Relaxed structures: P42/mnm RuO2(110) on Pnma PtSi(101)

3 cells of RuO2(110) on 2 of PtSi(101), with [1-1-1] along [010]; the film is strained by +4.4% and −4.4% in the plane and +0.5% along its normal. The learned potential PET-MAD placed the film on the substrate, for up to three pairs of terminations. DFT then relaxed up to 6 Å on each side of the interface, with the rest of the substrate held and the rest of the film rigid, and the same atoms of each slab alone.

The interface (48 O, 24 Pt, 24 Ru and 24 Si atoms), relaxed in r2SCAN+rVV10:
120
Lattice="-7.2123 0 0 -3.6061 -8.1648 0 0 0 38.4" pbc="T T F"
Si -6.311 -2.222 7.141
Si -2.705 -2.222 7.141
Pt -8.12 -3.811 7.236
Pt -4.514 -3.811 7.236
Pt -9.918 -7.961 7.272
Pt -6.312 -7.961 7.272
Si -6.313 -5.588 7.802
Si -2.707 -5.588 7.802
Si -8.114 -7.681 8.707
Si -4.507 -7.681 8.707
Si -8.106 -2.934 9.381
Si -4.5 -2.934 9.381
Pt -8.121 -5.375 9.635
Pt -4.515 -5.375 9.635
Pt -6.302 -1.36 9.664
Pt -2.696 -1.36 9.664
Pt -8.108 -7.77 11.158
Pt -4.502 -7.77 11.158
Pt -6.316 -3.716 11.219
Pt -2.71 -3.716 11.219
Si -9.914 -6.129 11.336
Si -6.308 -6.129 11.336
Si -6.311 -1.341 12.038
Si -2.705 -1.341 12.038
Si -8.114 -3.422 12.809
Si -4.508 -3.422 12.809
Si -8.084 -6.751 13.488
Si -4.477 -6.76 13.47
Pt -2.652 -5.12 13.642
Pt -0.946 -0.971 13.626
Pt -6.228 -5.155 13.67
Pt -4.545 -1.006 13.661
Pt -8.021 -3.289 15.096
Pt -9.971 -7.398 15.221
Pt -4.412 -3.351 15.197
Pt -6.512 -7.445 15.387
Si -6.231 -1.741 15.397
Si -2.644 -1.728 15.489
Si -2.886 -5.055 16.103
Si -6.378 -4.995 16.068
Si -4.549 -7.088 16.923
Si -8.185 -7.168 17.169
Pt -8.226 -4.695 17.451
Pt -6.508 -0.73 17.478
Pt -2.127 -0.848 17.595
Pt -4.761 -4.84 17.711
Si -7.807 -2.527 18.303
Si -5.108 -2.364 18.477
O -8.084 -7.483 18.807
O -3.457 -2.145 18.788
O -2.272 -4.852 19.094
O -8.026 -2.696 19.986
O -5.519 -1.688 20.096
O -5.595 -7.959 20.166
O -7.001 -5.494 20.216
Ru -6.151 -3.722 20.185
Ru -7.43 -0.683 20.233
O -3.326 -6.955 20.265
Ru -8.777 -6.218 20.34
Ru -5.117 -6.045 20.275
Ru -3.72 -0.657 20.338
Ru -2.691 -3.44 20.39
O -4.362 -4.277 20.679
O -8.047 -7.566 21.575
O -9.245 -4.823 21.605
O -3.14 -2.006 21.592
O -6.35 -3.521 22.193
O -7.455 -0.766 22.17
O -5.108 -6.213 22.253
Ru -8.069 -7.571 23.505
Ru -4.45 -7.566 23.471
O -9.869 -6.74 23.479
O -7.475 -5.669 23.524
Ru -9.27 -4.831 23.512
Ru -5.668 -4.832 23.486
O -3.876 -3.996 23.495
O -1.456 -2.929 23.512
Ru -6.871 -2.122 23.451
Ru -3.251 -2.092 23.516
O -5.087 -1.31 23.482
O -2.643 -0.206 23.514
O -5.066 -6.202 24.762
O -6.268 -3.48 24.762
O -7.47 -0.758 24.762
O -8.075 -7.563 25.42
O -9.277 -4.842 25.42
O -3.267 -2.12 25.42
O -5.665 -8.096 26.702
O -3.274 -7.029 26.704
Ru -8.676 -6.203 26.683
Ru -5.07 -6.201 26.725
O -6.867 -5.375 26.702
O -4.476 -4.307 26.704
Ru -6.272 -3.48 26.725
Ru -2.666 -3.481 26.683
O -8.069 -2.653 26.702
O -5.678 -1.586 26.704
Ru -7.474 -0.758 26.725
Ru -3.867 -0.76 26.683
O -8.07 -7.561 27.95
O -9.272 -4.84 27.95
O -3.262 -2.118 27.95
O -5.072 -6.204 28.673
O -6.274 -3.483 28.673
O -7.476 -0.761 28.673
Ru -8.077 -7.563 29.811
Ru -9.279 -4.841 29.811
Ru -3.268 -2.12 29.811
Ru -4.472 -7.563 29.994
O -9.852 -6.726 29.978
O -7.503 -5.678 29.985
Ru -5.674 -4.841 29.994
O -3.842 -4.004 29.978
O -1.493 -2.956 29.985
Ru -6.876 -2.119 29.994
O -5.044 -1.282 29.978
O -2.695 -0.234 29.985
O -5.063 -6.196 31.131
O -6.265 -3.474 31.131
O -7.467 -0.753 31.131

The strained slab of P42/mnm RuO2(110) alone (48 O and 24 Ru atoms), relaxed in r2SCAN+rVV10:
72
Lattice="-7.2123 0 0 -3.6061 -8.1648 0 0 0 25.6" pbc="T T F"
O -7.77 -7.573 6.664
O -8.853 -4.845 6.968
O -3.08 -2.137 6.97
O -5.487 -8.123 8.029
O -10.049 -7.022 8.034
Ru -8.228 -6.288 8.014
Ru -3.703 -0.693 8.014
O -6.422 -5.424 8.076
O -4.185 -4.385 8.092
Ru -2.36 -3.491 8.077
O -7.746 -2.596 8.092
O -5.509 -1.557 8.075
Ru -4.66 -6.343 8.214
Ru -5.966 -3.49 8.22
Ru -7.271 -0.638 8.214
O -7.767 -7.573 9.433
O -8.906 -4.85 9.351
O -3.025 -2.13 9.35
O -4.748 -6.218 10.094
O -5.968 -3.492 10.065
O -7.186 -0.765 10.093
Ru -7.769 -7.574 11.34
Ru -4.162 -7.573 11.349
O -9.579 -6.756 11.332
O -7.157 -5.673 11.332
Ru -8.96 -4.859 11.292
Ru -5.358 -4.846 11.329
O -3.546 -4.028 11.299
O -8.387 -2.954 11.301
Ru -6.575 -2.136 11.329
Ru -2.974 -2.122 11.292
O -4.779 -1.309 11.329
O -2.351 -0.224 11.335
O -4.763 -6.212 12.595
O -5.965 -3.491 12.595
O -7.168 -0.769 12.595
O -7.772 -7.574 13.252
O -8.975 -4.853 13.252
O -2.964 -2.131 13.252
O -5.363 -8.107 14.534
O -10.183 -7.04 14.536
Ru -8.373 -6.214 14.515
O -6.565 -5.386 14.534
O -4.173 -4.318 14.536
Ru -2.363 -3.492 14.515
O -7.767 -2.664 14.534
O -5.375 -1.597 14.536
Ru -3.565 -0.77 14.515
Ru -4.768 -6.212 14.557
Ru -5.97 -3.49 14.557
Ru -7.172 -0.769 14.557
O -7.768 -7.572 15.782
O -8.97 -4.85 15.782
O -2.959 -2.129 15.782
O -4.769 -6.215 16.505
O -5.971 -3.494 16.505
O -7.173 -0.772 16.505
Ru -7.774 -7.574 17.643
Ru -8.976 -4.852 17.643
Ru -2.966 -2.131 17.643
Ru -4.17 -7.574 17.827
O -9.55 -6.736 17.811
O -7.201 -5.689 17.818
Ru -5.372 -4.852 17.827
O -3.539 -4.015 17.811
O -8.403 -2.967 17.818
Ru -6.574 -2.13 17.827
O -4.742 -1.293 17.811
O -2.393 -0.245 17.818
O -4.76 -6.207 18.963
O -5.962 -3.485 18.963
O -7.164 -0.764 18.963
